Relaxed structures: MoSTe on PtTe2

In the stack, the two sheets are strained by up to about 3% to share a cell.

The stack (Mo4Pt3S4Te10), relaxed in r2SCAN+rVV10:
21
Lattice="6.7841 0 0 -3.392 5.8752 0 0 0 24.0795" pbc="T T F"
Te -1.129 1.958 6.977
Te 2.26 3.918 6.977
Te -1.132 5.874 6.977
Pt 6.784 0 8.408
Pt 3.392 1.958 8.401
Pt 0 3.917 8.407
Te 4.518 0.005 9.833
Te 1.138 1.958 9.83
Te 4.52 3.912 9.835
Te 0.304 2.13 13.74
Te 3.701 2.127 13.729
Te -1.383 5.069 13.733
Te 2.009 5.063 13.736
Mo 0.311 0.17 15.611
Mo 3.703 0.17 15.609
Mo -1.388 3.109 15.61
Mo 2.006 3.107 15.61
S 0.31 2.129 17.066
S 3.703 2.128 17.065
S -1.385 5.067 17.066
S 2.007 5.066 17.066
